Relaxed point defects in CaMg9Si10As20 (I-4)

Each is one defect in a periodic cell, named by the atoms that it adds and removes. Nearby atoms may have rearranged, and its site needn't be the most stable one. Unless it was free, the lattice is the bulk crystal's, which may come from another functional.

As in place of one Mg atom (As41Ca2Mg17Si20, charge +2, atomic moments summing to 0.5 μB), relaxed in r2SCAN:
80
Lattice="0 0 10.564 0 -13.3916 0 13.3916 0 0" pbc="T T T"
Si 4.12 -11.997 0.003
Si 6.719 -6.725 0.016
Mg 10.741 -5.347 0.014
Ca 13.162 -13.368 0.68
As 2.414 -12.766 1.346
As 5.926 -11.233 1.27
As 10.254 -10.145 1.279
As 0.52 -8.627 1.309
As 4.897 -7.493 1.293
As 8.503 -5.926 1.319
As 12.99 -4.797 1.327
As 3.202 -3.272 1.334
As 7.427 -2.114 1.26
As 10.616 -0.812 1.657
Si 10.571 -12.045 2.649
Mg 1.436 -10.68 2.645
Si 5.387 -9.382 2.638
Mg 9.407 -8.053 2.631
Si 0.042 -6.724 2.62
Si 7.971 -4.05 2.636
Si 2.811 -1.264 2.631
Mg 6.69 -13.319 2.651
Mg 4.044 -5.438 2.659
Mg 12.025 -2.816 2.687
As 12.624 -11.663 3.786
As 0.798 -1.783 3.794
As 7.325 -9.014 3.907
As 11.518 -7.177 3.925
As 6.057 -4.391 3.942
As 3.486 -9.818 3.991
As 1.911 -6.232 3.964
As 9.908 -3.597 3.966
As 4.63 -0.798 4.012
As 8.769 -12.541 4.059
Mg 12.035 -9.446 5.165
Mg 1.383 -3.967 5.189
Mg 9.423 -1.371 5.248
Si 0.017 -0.017 5.204
Mg 4.015 -12.002 5.306
Si 8.018 -10.731 5.336
Si 2.596 -8.054 5.303
Si 10.808 -5.364 5.273
Si 5.359 -2.616 5.296
Ca 6.726 -6.719 5.412
As 1.8 -12.624 6.545
As 12.621 -4.529 6.549
As 11.615 -0.776 6.547
As 9.866 -9.945 6.592
As 0.777 -8.869 6.585
As 3.53 -3.381 6.6
As 7.204 -1.911 6.573
As 6.197 -11.465 6.657
As 4.305 -7.298 6.711
As 9.126 -6.081 6.703
Mg 10.775 -12.05 7.878
Si 1.294 -10.763 7.922
Si 9.48 -8.025 7.936
Mg 13.377 -6.697 7.865
Si 3.921 -5.314 7.899
Mg 8.108 -3.98 7.878
Si 12.093 -2.654 7.907
Mg 2.563 -1.322 7.935
Si 6.745 -0.013 7.877
Mg 5.325 -9.368 7.956
As 7.48 -8.438 9.146
As 8.622 -12.9 9.187
As 3.239 -10.289 9.201
As 2.082 -5.813 9.246
As 5.953 -4.936 9.155
As 10.167 -3.166 9.216
As 4.771 -0.441 9.175
As 12.824 -11.232 9.296
As 11.334 -7.562 9.299
As 0.515 -2.125 9.345
Si 9.264 -1.375 10.428
Mg 8.075 -10.648 10.476
Mg 2.693 -8.051 10.509
Si 1.33 -3.991 10.502
As 5.303 -2.724 10.461
Si 12.107 -9.392 10.556

Ca in place of one As atom (As39Ca3Mg18Si20, charge +1), loosely relaxed in r2SCAN:
80
Lattice="0 0 10.564 0 -13.3916 0 13.3916 0 0" pbc="T T T"
Mg 8.027 -10.728 0.049
Si 12.12 -9.412 0.008
Si 6.707 -6.702 0.005
Ca 0.617 -13.322 0.568
As 5.68 -11.317 1.173
As 11.22 -0.605 1.184
As 10.3 -10.178 1.298
As 0.536 -8.571 1.327
As 12.887 -4.77 1.285
As 3.088 -3.273 1.27
As 7.554 -2.084 1.287
As 4.919 -7.482 1.369
As 8.465 -5.914 1.376
Ca 3.204 -12.051 2.533
Si 10.736 -12.137 2.533
Mg 9.456 -8.049 2.548
Si 5.426 -9.437 2.603
Si 13.378 -6.651 2.592
Mg 3.981 -5.323 2.563
Si 7.998 -3.95 2.63
Mg 11.977 -2.691 2.623
Si 2.453 -1.415 2.626
Mg 6.651 0.001 2.616
Mg 1.022 -9.656 3.634
As 12.779 -11.751 3.732
As 7.433 -9.188 3.799
As 5.997 -4.23 3.821
As 8.877 -12.669 3.901
As 11.506 -7.192 3.936
As 1.924 -6.22 3.914
As 9.919 -3.606 3.973
As 4.449 -0.815 3.97
As 0.668 -1.996 4.064
As 3.628 -9.804 4.189
Ca 6.739 -6.694 4.877
Mg 11.838 -9.525 5.148
Si 8.144 -10.883 5.245
Si 2.711 -7.922 5.347
Si 10.745 -5.395 5.301
Si 5.324 -2.57 5.304
Mg 9.394 -1.42 5.298
Si 13.363 -0.1 5.265
Mg 1.342 -4.112 5.373
Mg 4.071 -12.114 5.655
As 0.774 -8.836 6.386
As 1.73 -12.648 6.595
As 6.349 -11.498 6.623
As 4.496 -7.169 6.611
As 8.966 -6.195 6.609
As 12.518 -4.603 6.638
As 3.539 -3.422 6.608
As 7.173 -1.917 6.602
As 11.545 -0.765 6.622
As 9.871 -10.077 6.67
Si 1.303 -10.671 7.822
Mg 5.488 -9.304 7.782
Si 9.428 -8.091 7.93
Mg 13.362 -6.737 7.875
Mg 8.017 -4.075 7.882
Si 12.036 -2.675 7.935
Mg 2.614 -1.374 7.924
Si 6.732 -0.017 7.936
Si 4.025 -5.301 7.951
Mg 10.81 -12.126 8.101
As 3.308 -10.132 8.922
As 2.102 -5.876 9.201
As 10.102 -3.174 9.204
As 4.758 -0.448 9.154
As 8.601 -12.928 9.282
As 12.959 -11.214 9.325
As 7.501 -8.519 9.262
As 11.317 -7.603 9.274
As 5.927 -4.871 9.283
As 0.532 -2.223 9.284
Si 3.758 -12.011 10.29
Mg 2.755 -8.074 10.496
Si 1.307 -4.062 10.506
Si 9.364 -1.366 10.537
Mg 10.676 -5.369 10.551
Mg 5.304 -2.629 10.563

Ca in place of one As atom (As39Ca3Mg18Si20, charge +3), loosely relaxed in r2SCAN:
80
Lattice="0 0 10.564 0 -13.3916 0 13.3916 0 0" pbc="T T T"
Mg 8.069 -10.756 0.028
Si 12.069 -9.287 0.003
Mg 2.793 -8.092 0.086
Si 6.758 -6.743 0.057
Mg 10.742 -5.444 0.103
Si 9.311 -1.702 0.259
As 2.217 -12.742 1.34
As 5.837 -11.308 1.27
As 10.295 -10.225 1.269
As 0.513 -8.587 1.319
As 12.954 -4.826 1.348
As 3.113 -3.171 1.306
Ca 6.104 -1.375 1.38
As 11.092 -0.709 1.409
As 4.991 -7.44 1.481
As 8.516 -5.957 1.457
Si 8.313 -3.78 2.385
Si 10.725 -12.114 2.638
Mg 3.95 -5.271 2.552
Mg 1.303 -10.683 2.671
Si 5.375 -9.442 2.668
Mg 9.486 -8.204 2.661
Si 0.067 -6.712 2.67
Mg 12.2 -2.714 2.718
Si 2.639 -1.23 2.669
As 6.114 -3.793 3.34
Mg 6.362 -12.211 3.674
As 8.887 -12.66 4.012
As 12.604 -11.615 3.978
As 3.448 -9.845 3.967
As 7.351 -9.18 3.956
As 11.544 -7.24 3.955
As 1.963 -6.192 3.978
As 10.06 -3.557 3.952
As 4.524 -0.683 4.032
As 0.835 -1.802 4.094
Ca 6.839 -6.421 4.342
Si 5.468 -2.508 5.236
Si 2.755 -7.996 5.276
Si 10.735 -5.462 5.257
Mg 9.492 -1.413 5.341
Si 13.329 -13.386 5.351
Si 8.209 -10.842 5.394
Mg 12.098 -9.42 5.369
Mg 1.402 -4.035 5.398
Mg 3.842 -11.929 5.488
As 4.707 -7.249 6.354
As 8.875 -6.227 6.463
As 6.3 -11.592 6.605
As 0.937 -8.733 6.591
As 12.516 -4.633 6.551
As 3.73 -3.47 6.629
As 7.268 -1.968 6.62
As 1.681 -12.546 6.701
As 9.917 -10.023 6.76
As 11.58 -0.78 6.779
Mg 2.608 -1.294 7.729
Mg 5.457 -9.324 7.797
Si 4.193 -5.506 7.839
Si 9.375 -8.029 7.935
Mg 8.12 -4.149 7.867
Si 12.042 -2.796 7.931
Si 1.343 -10.586 7.968
Mg 0.046 -6.674 7.957
Si 6.716 -0.138 7.979
Mg 10.624 -12.139 8.179
As 0.682 -2.495 9.071
As 12.802 -10.993 9.198
As 3.348 -10.224 9.191
As 11.282 -7.506 9.239
As 2.28 -5.931 9.242
As 7.49 -8.546 9.278
As 6.047 -4.951 9.258
As 10.152 -3.311 9.299
As 4.745 -0.534 9.259
As 8.474 -13.177 9.529
Mg 4.263 -3.114 9.532
Ca 13.35 -0.099 10.34
Si 3.99 -12.049 10.548
Si 1.364 -4.144 10.557

Ca in place of one As atom (As39Ca3Mg18Si20, charge +5), relaxed in r2SCAN:
80
Lattice="0 0 10.564 0 -13.3916 0 13.3916 0 0" pbc="T T T"
Si 6.725 -6.761 0.002
Ca 13.102 -0.038 0.709
As 5.907 -11.226 1.244
As 2.342 -12.732 1.304
As 10.311 -10.198 1.264
As 0.523 -8.608 1.276
As 8.568 -6.001 1.32
As 12.924 -4.89 1.315
As 3.038 -3.213 1.309
As 4.956 -7.432 1.409
Ca 7.082 -0.682 1.551
As 10.458 -0.953 1.653
Mg 3.87 -5.33 2.502
Si 10.593 -12.074 2.635
Mg 1.399 -10.661 2.602
Si 5.399 -9.374 2.635
Si 0.054 -6.759 2.64
Si 2.723 -1.237 2.593
Mg 9.498 -8.158 2.674
Mg 12.094 -2.896 2.691
Si 8.208 -4.433 2.957
As 6.053 -3.864 3.363
Mg 6.168 -11.938 3.774
As 12.618 -11.711 3.802
As 7.379 -9.139 3.94
As 0.794 -1.783 3.868
As 4.65 -0.741 3.873
As 8.757 -12.644 3.992
As 3.507 -9.875 3.967
As 11.567 -7.264 3.964
As 1.938 -6.268 3.968
As 10.028 -3.656 4.113
Ca 6.559 -6.55 4.712
Mg 12.092 -9.499 5.233
Mg 1.435 -4.003 5.232
Si 2.665 -8.075 5.302
Si 10.87 -5.509 5.346
Si 5.389 -2.518 5.261
Mg 9.423 -1.41 5.319
Si 13.35 -0.052 5.256
Mg 3.755 -12.071 5.402
Si 8.161 -10.813 5.41
As 4.477 -7.258 6.533
As 8.96 -6.259 6.465
As 6.204 -11.538 6.555
As 0.852 -8.885 6.592
As 12.677 -4.655 6.584
As 3.617 -3.379 6.636
As 7.225 -1.968 6.576
As 11.58 -0.827 6.61
As 1.693 -12.695 6.682
As 9.933 -10.04 6.697
Mg 5.376 -9.332 7.82
Mg 8.073 -4.161 7.756
Si 6.672 -0.091 7.829
Si 9.405 -8.063 7.912
Mg 0.09 -6.762 7.946
Si 4.06 -5.385 7.879
Si 12.15 -2.754 7.86
Mg 10.84 -12.112 8.032
Si 1.334 -10.743 7.966
Mg 2.585 -1.31 8.06
As 10.158 -3.257 9.064
As 3.322 -10.26 9.172
As 7.467 -8.524 9.185
As 11.3 -7.571 9.221
As 6.043 -4.98 9.175
As 8.445 -12.954 9.326
As 2.192 -5.834 9.269
As 12.891 -11.23 9.36
As 0.479 -2.194 9.361
As 4.917 -0.502 9.363
Mg 4.71 -2.992 9.985
Si 9.81 -1.222 10.053
Si 4.08 -12.009 10.539
Si 12.119 -9.369 10.523
Mg 10.785 -5.395 10.544
Si 1.272 -4.049 10.546
Mg 8.12 -10.582 10.554
Mg 2.752 -8.068 10.559

Ca in place of one As atom (As39Ca3Mg18Si20, charge -1), loosely relaxed in r2SCAN:
80
Lattice="0 0 10.564 0 -13.3916 0 13.3916 0 0" pbc="T T T"
Si 6.685 -6.726 0.016
Mg 10.682 -5.353 0.032
Ca 0.771 -13.276 0.647
As 5.665 -11.339 1.122
As 0.391 -8.32 1.173
As 11.267 -0.551 1.193
As 10.245 -10.16 1.314
As 12.876 -4.675 1.314
As 3.136 -3.31 1.312
As 7.577 -2.095 1.261
As 4.907 -7.526 1.395
As 8.459 -5.937 1.379
Mg 1.234 -10.388 2.32
Ca 3.502 -12.231 2.625
Si 10.725 -12.12 2.563
Si 5.368 -9.502 2.634
Mg 9.39 -8.072 2.613
Si 13.324 -6.558 2.634
Mg 3.941 -5.391 2.589
Si 8.006 -3.958 2.624
Mg 11.993 -2.613 2.643
Mg 6.662 -0.035 2.623
Si 2.525 -1.468 2.702
As 12.701 -11.667 3.801
As 5.991 -4.24 3.785
As 8.854 -12.67 3.896
As 7.356 -9.191 3.869
As 11.46 -7.152 3.94
As 1.87 -6.206 3.955
As 9.936 -3.591 3.952
As 3.42 -9.841 4.073
As 0.686 -1.98 4.102
As 4.506 -0.865 4.136
Ca 6.668 -6.694 4.903
Mg 12.036 -9.446 5.106
Si 8.164 -10.885 5.261
Si 2.575 -8.002 5.322
Si 10.732 -5.37 5.315
Mg 9.429 -1.407 5.28
Si 13.379 -0.051 5.262
Mg 1.357 -4.091 5.434
Si 5.385 -2.645 5.364
Mg 4.039 -12.001 5.74
As 0.711 -8.775 6.531
As 1.706 -12.617 6.646
As 6.4 -11.533 6.65
As 9.937 -10.013 6.586
As 4.403 -7.217 6.562
As 8.918 -6.155 6.586
As 7.258 -1.968 6.595
As 11.571 -0.752 6.624
As 12.514 -4.609 6.677
As 3.566 -3.409 6.676
Mg 5.455 -9.323 7.743
Si 1.268 -10.629 7.871
Si 9.371 -8.078 7.877
Si 4.009 -5.344 7.948
Mg 8.043 -4.076 7.947
Si 6.777 -0.082 7.948
Mg 13.366 -6.717 7.995
Si 12.074 -2.658 7.957
Mg 2.699 -1.289 8.003
Mg 10.861 -12.059 8.059
As 3.294 -10.139 8.92
As 8.675 -12.929 9.237
As 7.457 -8.53 9.227
As 11.215 -7.565 9.241
As 10.144 -3.158 9.237
As 4.82 -0.358 9.218
As 2.122 -5.871 9.269
As 5.913 -4.902 9.283
As 0.586 -2.197 9.288
As 12.957 -11.187 9.407
Si 3.513 -11.984 10.372
Si 12.024 -9.343 10.541
Mg 2.747 -8.128 10.506
Si 1.329 -4.033 10.542
Mg 5.3 -2.602 10.512
Si 9.417 -1.337 10.55
Mg 8.008 -10.757 10.561

Ca in place of one As atom (As39Ca3Mg18Si20, charge -3), relaxed in r2SCAN:
80
Lattice="0 0 10.564 0 -13.3916 0 13.3916 0 0" pbc="T T T"
Si 4.176 -12.105 0.017
Si 1.229 -4.021 0.048
Si 12.062 -9.493 0.051
Mg 5.222 -2.967 0.306
Ca 13.016 -0.222 0.683
As 0.537 -8.674 1.238
As 4.917 -7.428 1.239
As 8.371 -5.672 1.216
As 2.355 -12.847 1.282
As 5.921 -11.189 1.343
As 12.802 -4.826 1.344
As 10.209 -10.13 1.394
As 2.997 -3.366 1.468
Si 8.252 -1.61 1.562
Si 7.263 -3.622 1.998
As 10.537 -0.877 1.997
Mg 1.44 -10.73 2.569
Mg 9.285 -7.801 2.612
Si 0.026 -6.776 2.55
Si 2.756 -1.324 2.633
Mg 6.711 -13.303 2.711
Si 5.405 -9.27 2.663
Mg 4.087 -5.441 2.746
Si 10.578 -12.04 2.795
Mg 11.914 -2.931 3.007
As 12.682 -11.622 3.849
As 0.767 -1.735 3.803
As 11.571 -7.301 3.881
As 1.913 -6.333 3.895
As 3.456 -9.823 3.951
As 6.123 -4.457 3.996
As 4.597 -0.857 4.003
As 8.707 -12.29 4.149
As 7.218 -8.639 4.071
As 9.851 -3.963 4.16
Mg 9.495 -1.36 4.618
Mg 1.538 -3.976 5.025
Mg 3.981 -12.029 5.238
Mg 12.016 -9.484 5.226
Si 0.01 -0.015 5.239
Si 2.521 -8.121 5.313
Si 11.131 -5.48 5.308
Si 5.396 -2.685 5.294
Si 7.971 -10.478 5.354
Ca 6.712 -6.379 5.993
As 7.276 -1.761 6.439
As 11.607 -0.895 6.447
As 6.117 -11.355 6.542
As 12.986 -4.693 6.538
As 1.827 -12.677 6.598
As 3.525 -3.364 6.606
As 9.875 -9.986 6.652
As 0.735 -8.928 6.674
As 4.168 -7.314 6.745
As 9.384 -6.262 6.652
Mg 9.29 -3.649 6.787
Si 6.839 -13.196 7.831
Mg 10.649 -12.228 7.848
Si 12.288 -2.783 7.792
Si 1.277 -10.841 7.99
Mg 5.286 -9.357 7.963
Si 9.536 -8.103 8.013
Mg 0.043 -6.771 8.037
Si 3.891 -5.299 7.951
Mg 2.775 -1.304 8.053
As 5.977 -4.88 8.968
As 7.481 -8.479 9.149
As 10.456 -3.111 9.067
As 8.623 -12.943 9.227
As 12.753 -11.345 9.32
As 3.241 -10.361 9.262
As 0.648 -2.171 9.29
As 4.993 -0.556 9.278
As 11.337 -7.628 9.408
As 2.093 -5.827 9.376
Ca 7.824 -2.36 9.418
Mg 8.091 -10.743 10.438
Si 6.717 -6.632 10.431
Mg 10.608 -5.291 10.407
Mg 2.746 -8.093 10.518

Ca in place of one As atom (As39Ca3Mg18Si20, charge +2, atomic moments summing to 0.5 μB), loosely relaxed in r2SCAN:
80
Lattice="0 0 10.564 0 -13.3916 0 13.3916 0 0" pbc="T T T"
Si 12.123 -9.409 0
Si 6.708 -6.704 0.006
Mg 8.022 -10.725 0.055
Ca 0.574 -13.366 0.57
As 5.668 -11.327 1.192
As 3.106 -3.256 1.219
As 11.205 -0.597 1.183
As 10.302 -10.175 1.288
As 0.533 -8.576 1.328
As 12.877 -4.773 1.295
As 7.562 -2.081 1.291
As 4.919 -7.485 1.364
As 8.464 -5.914 1.376
Si 10.736 -12.127 2.534
Mg 9.461 -8.05 2.538
Mg 3.988 -5.331 2.548
Mg 6.681 -13.38 2.609
Ca 3.166 -12.023 2.572
Si 5.42 -9.433 2.611
Si 13.375 -6.658 2.589
Si 7.997 -3.953 2.626
Mg 11.932 -2.702 2.596
Si 2.555 -1.531 2.715
As 12.792 -11.734 3.716
Mg 1.018 -9.625 3.651
As 7.439 -9.202 3.779
As 5.986 -4.231 3.81
As 8.888 -12.666 3.911
As 11.507 -7.193 3.933
As 1.928 -6.217 3.898
As 9.906 -3.606 3.977
As 0.641 -1.934 4.012
As 4.48 -0.793 3.989
As 3.631 -9.789 4.203
Ca 6.739 -6.708 4.862
Si 8.15 -10.879 5.247
Mg 11.836 -9.518 5.155
Si 10.742 -5.395 5.29
Mg 1.358 -4.103 5.324
Si 5.323 -2.598 5.317
Mg 9.394 -1.42 5.3
Si 13.356 -0.053 5.279
Si 2.711 -7.909 5.359
Mg 4.068 -12.086 5.682
As 0.777 -8.828 6.397
As 1.735 -12.642 6.602
As 6.354 -11.498 6.622
As 4.499 -7.18 6.628
As 8.97 -6.199 6.602
As 12.53 -4.573 6.596
As 3.523 -3.422 6.605
As 7.17 -1.916 6.601
As 11.544 -0.753 6.622
As 9.871 -10.075 6.674
Si 1.299 -10.671 7.835
Mg 5.482 -9.322 7.813
Si 9.427 -8.092 7.931
Mg 13.361 -6.717 7.86
Mg 8.012 -4.088 7.872
Si 12.033 -2.668 7.924
Mg 2.609 -1.373 7.925
Si 6.734 -0.016 7.935
Si 4.019 -5.306 7.953
Mg 10.805 -12.115 8.108
As 3.294 -10.159 8.967
As 4.757 -0.462 9.146
As 2.1 -5.877 9.207
As 10.1 -3.177 9.19
As 8.597 -12.928 9.286
As 12.959 -11.221 9.333
As 7.501 -8.518 9.265
As 11.323 -7.595 9.263
As 5.924 -4.878 9.279
As 0.53 -2.229 9.277
Si 3.782 -12.05 10.316
Mg 2.749 -8.075 10.509
Mg 10.669 -5.373 10.546
Si 1.28 -4.074 10.502
Mg 5.353 -2.629 10.537
Si 9.361 -1.373 10.526

Ca in place of one As atom (As39Ca3Mg18Si20, charge +4, atomic moments summing to 0.4 μB), relaxed in r2SCAN:
80
Lattice="0 0 10.564 0 -13.3916 0 13.3916 0 0" pbc="T T T"
Ca 12.992 -0.031 0.646
As 5.897 -11.222 1.248
As 2.282 -12.764 1.268
As 10.312 -10.23 1.263
As 0.52 -8.616 1.278
As 8.559 -6.008 1.307
As 12.913 -4.879 1.332
As 3.023 -3.233 1.321
As 4.943 -7.44 1.395
Ca 7.259 -0.599 1.445
As 10.365 -0.979 1.727
Mg 3.88 -5.344 2.518
Si 10.627 -12.113 2.644
Mg 1.396 -10.684 2.594
Si 5.393 -9.374 2.638
Mg 9.492 -8.174 2.644
Si 0.041 -6.764 2.638
Si 2.713 -1.242 2.585
Mg 12.073 -2.859 2.695
Si 8.192 -4.454 2.961
As 6.043 -3.891 3.393
Mg 6.198 -11.975 3.763
As 12.632 -11.693 3.828
As 4.659 -0.755 3.842
As 7.371 -9.115 3.938
As 0.796 -1.784 3.871
As 8.779 -12.609 4.018
As 3.499 -9.884 3.968
As 11.553 -7.282 3.959
As 1.93 -6.278 3.961
As 10.017 -3.684 4.115
Ca 6.576 -6.541 4.776
Mg 12.083 -9.503 5.248
Mg 1.43 -4.006 5.213
Si 2.66 -8.08 5.296
Si 10.866 -5.528 5.35
Si 5.385 -2.512 5.267
Mg 9.417 -1.413 5.293
Si 13.352 -0.054 5.258
Mg 3.767 -12.095 5.387
Si 8.16 -10.783 5.419
As 6.2 -11.541 6.545
As 4.458 -7.256 6.545
As 8.964 -6.242 6.504
As 0.853 -8.882 6.59
As 12.687 -4.673 6.562
As 3.603 -3.379 6.623
As 7.224 -1.961 6.583
As 11.582 -0.851 6.59
As 1.701 -12.704 6.685
As 9.938 -10.036 6.718
Mg 5.369 -9.344 7.815
Mg 8.103 -4.124 7.795
Si 9.411 -8.06 7.926
Mg 0.074 -6.766 7.949
Si 4.04 -5.372 7.884
Si 12.123 -2.793 7.853
Si 6.682 -0.079 7.854
Si 1.342 -10.742 7.955
Mg 10.801 -12.166 8.063
Mg 2.582 -1.323 8.08
As 10.161 -3.207 9.102
As 3.321 -10.267 9.179
As 7.46 -8.524 9.181
As 6.033 -4.97 9.167
As 8.448 -12.947 9.322
As 12.883 -11.205 9.321
As 11.293 -7.558 9.25
As 2.176 -5.838 9.274
As 0.461 -2.203 9.349
As 4.891 -0.504 9.35
Si 10.143 -1.044 9.953
Mg 4.763 -2.969 10.07
Mg 8.125 -10.608 10.512
Si 12.112 -9.373 10.525
Mg 10.774 -5.351 10.535
Si 1.257 -4.048 10.547
Si 4.06 -12.026 10.554
Mg 2.743 -8.073 10.552
Si 6.713 -6.759 10.557

Ca in place of one As atom (As39Ca3Mg18Si20, charge -2, atomic moments summing to 0.4 μB), loosely relaxed in r2SCAN:
80
Lattice="0 0 10.564 0 -13.3916 0 13.3916 0 0" pbc="T T T"
Si 4.156 -12.098 0.011
Si 1.233 -4.029 0.033
Si 12.075 -9.498 0.052
Mg 5.142 -3.038 0.178
Ca 13.025 -0.239 0.702
As 0.543 -8.674 1.24
As 4.917 -7.408 1.235
As 8.394 -5.678 1.167
As 2.342 -12.836 1.281
As 5.901 -11.149 1.314
As 12.813 -4.845 1.335
As 10.214 -10.125 1.39
As 2.987 -3.364 1.466
Si 8.267 -1.526 1.73
Si 7.283 -3.632 1.835
As 10.54 -0.906 2.057
Mg 1.435 -10.726 2.574
Mg 9.291 -7.806 2.624
Si 0.031 -6.785 2.553
Si 2.752 -1.313 2.622
Mg 6.656 -13.182 2.736
Si 5.396 -9.252 2.659
Mg 4.06 -5.431 2.73
Si 10.566 -12.027 2.79
Mg 11.932 -2.992 3.029
As 12.669 -11.629 3.843
As 6.13 -4.323 3.847
As 0.761 -1.727 3.799
As 3.459 -9.821 3.945
As 11.57 -7.301 3.883
As 1.908 -6.331 3.902
As 4.579 -0.811 4.001
As 7.222 -8.658 4.067
As 8.712 -12.315 4.167
As 9.844 -3.938 4.205
Mg 9.589 -1.333 4.781
Mg 1.525 -3.974 5.027
Mg 12.009 -9.489 5.239
Si 0.013 -0.007 5.245
Mg 3.975 -11.998 5.269
Si 2.528 -8.123 5.303
Si 11.118 -5.49 5.318
Si 5.416 -2.621 5.268
Si 7.977 -10.494 5.371
Ca 6.712 -6.294 5.829
As 12.969 -4.689 6.545
As 7.294 -1.77 6.476
As 11.638 -0.868 6.507
As 1.826 -12.672 6.599
As 6.132 -11.371 6.569
As 9.361 -6.312 6.632
As 3.55 -3.373 6.563
As 9.878 -10.03 6.682
As 0.744 -8.928 6.666
As 4.21 -7.3 6.683
Mg 9.258 -3.716 6.838
Si 12.282 -2.788 7.811
Si 6.819 -13.221 7.868
Mg 10.645 -12.249 7.942
Mg 5.293 -9.341 7.942
Si 3.899 -5.311 7.914
Si 1.276 -10.838 7.99
Si 9.529 -8.131 8.018
Mg 0.052 -6.776 8.026
Mg 2.766 -1.318 8.02
As 5.994 -4.905 8.913
As 10.441 -3.134 9.08
As 3.245 -10.356 9.244
As 7.481 -8.499 9.16
As 8.588 -12.987 9.321
As 12.77 -11.356 9.344
As 0.647 -2.174 9.29
As 4.97 -0.566 9.284
As 11.345 -7.651 9.389
As 2.108 -5.831 9.355
Ca 7.81 -2.393 9.472
Si 6.715 -6.642 10.406
Mg 10.65 -5.324 10.382
Mg 8.088 -10.729 10.456
Mg 2.749 -8.096 10.517

Mg in place of one As atom (As39Ca2Mg19Si20, charge +1), relaxed in r2SCAN:
80
Lattice="0 0 10.564 0 -13.3916 0 13.3916 0 0" pbc="T T T"
Mg 8.045 -10.74 0.003
Ca 0.63 -13.261 0.71
As 5.701 -11.325 1.161
As 7.549 -2.116 1.237
As 11.196 -0.589 1.166
As 10.267 -10.173 1.309
As 0.484 -8.564 1.303
As 12.879 -4.763 1.283
As 3.069 -3.193 1.282
As 4.909 -7.48 1.357
As 8.456 -5.921 1.35
Mg 3.423 -12.208 2.375
Si 10.662 -12.154 2.533
Mg 3.955 -5.3 2.537
Si 5.434 -9.444 2.563
Mg 9.413 -8.051 2.564
Si 13.351 -6.654 2.581
Si 7.999 -3.958 2.614
Mg 11.957 -2.675 2.594
Mg 6.656 -0.036 2.569
Si 2.547 -1.316 2.7
Mg 1.026 -9.895 3.444
As 12.654 -11.763 3.772
As 7.388 -9.176 3.833
As 5.986 -4.226 3.791
As 8.811 -12.681 3.905
As 11.476 -7.169 3.926
As 1.91 -6.257 3.874
As 3.595 -9.942 4.012
As 9.906 -3.58 3.973
As 0.677 -1.93 4.001
As 4.505 -0.815 3.99
Ca 6.727 -6.67 4.901
Mg 11.83 -9.501 5.119
Si 2.648 -8.033 5.245
Si 8.098 -10.893 5.254
Si 10.745 -5.371 5.294
Mg 1.341 -4.095 5.286
Si 5.342 -2.598 5.326
Mg 9.353 -1.414 5.324
Si 13.344 -0.086 5.274
Mg 4.028 -12.106 5.546
As 0.74 -8.882 6.353
As 4.432 -7.237 6.527
As 1.728 -12.65 6.588
As 6.288 -11.515 6.614
As 9.853 -10.081 6.643
As 8.974 -6.183 6.608
As 12.542 -4.588 6.615
As 3.519 -3.435 6.59
As 11.533 -0.776 6.615
As 7.15 -1.93 6.661
Si 1.283 -10.684 7.825
Mg 5.459 -9.313 7.767
Mg 13.367 -6.75 7.839
Si 9.41 -8.1 7.91
Si 3.973 -5.355 7.897
Mg 8.019 -4.091 7.91
Si 12.051 -2.668 7.938
Mg 2.604 -1.375 7.929
Si 6.675 -0.011 7.959
Mg 10.805 -12.124 8.077
As 3.275 -10.101 8.937
As 8.59 -12.94 9.248
As 7.479 -8.526 9.236
As 11.309 -7.621 9.24
As 2.073 -5.86 9.214
As 5.885 -4.91 9.231
As 10.118 -3.188 9.197
As 4.704 -0.422 9.21
As 12.949 -11.249 9.341
As 0.519 -2.165 9.318
Si 3.739 -11.936 10.34
Mg 2.716 -8.057 10.517
Si 6.688 -6.71 10.549
Mg 10.683 -5.391 10.538
Si 1.296 -4.019 10.512
Mg 5.289 -2.655 10.527
Si 9.361 -1.375 10.505
Si 12.087 -9.429 10.554
